Relaxed surfaces of IrNiSn (P63/mmc)

Miller indices refer to the conventional cell with roughly a = 4.3 Å, c = 5.5 Å. A slab's termination, or an adsorbate's site, needn't be the most stable one. Unless it was free, the lattice is the bulk crystal's, which may come from another functional.

A (0001) slab (12 Ir, 12 Ni and 12 Sn atoms), relaxed in r2SCAN with the first 12 atoms held:
36
Lattice="4.2834 0 0 0 7.4192 0 0 0 29.5565" pbc="T T F"
Ni 2.142 1.237 12.701
Sn 0 2.473 12.701
Ni 0 4.946 12.701
Sn 2.142 6.183 12.701
Ir 0 0 14.086
Ir 2.142 3.71 14.086
Sn 2.142 1.237 15.471
Ni 0 2.473 15.471
Sn 0 4.946 15.471
Ni 2.142 6.183 15.471
Ir 0 0 16.856
Ir 2.142 3.71 16.856
Sn 0 2.472 7.236
Sn 2.142 6.182 7.236
Ni 2.142 1.235 7.46
Ni 0 4.945 7.46
Ir 2.142 3.709 8.488
Ir 0 7.418 8.488
Ni 0 2.472 9.925
Ni 2.142 6.182 9.925
Sn 2.142 1.236 10.024
Sn 0 4.946 10.024
Ir 0 0 11.288
Ir 2.142 3.71 11.288
Ni 2.142 1.237 18.219
Ni 0 4.947 18.219
Sn 0 2.473 18.323
Sn 2.142 6.183 18.323
Ir 0 0 19.666
Ir 2.142 3.71 19.666
Ni 2.142 1.237 20.649
Ni 0 4.946 20.649
Ir 0 2.473 21.111
Ir 2.142 6.182 21.111
Sn 0 0 22.353
Sn 2.142 3.709 22.353
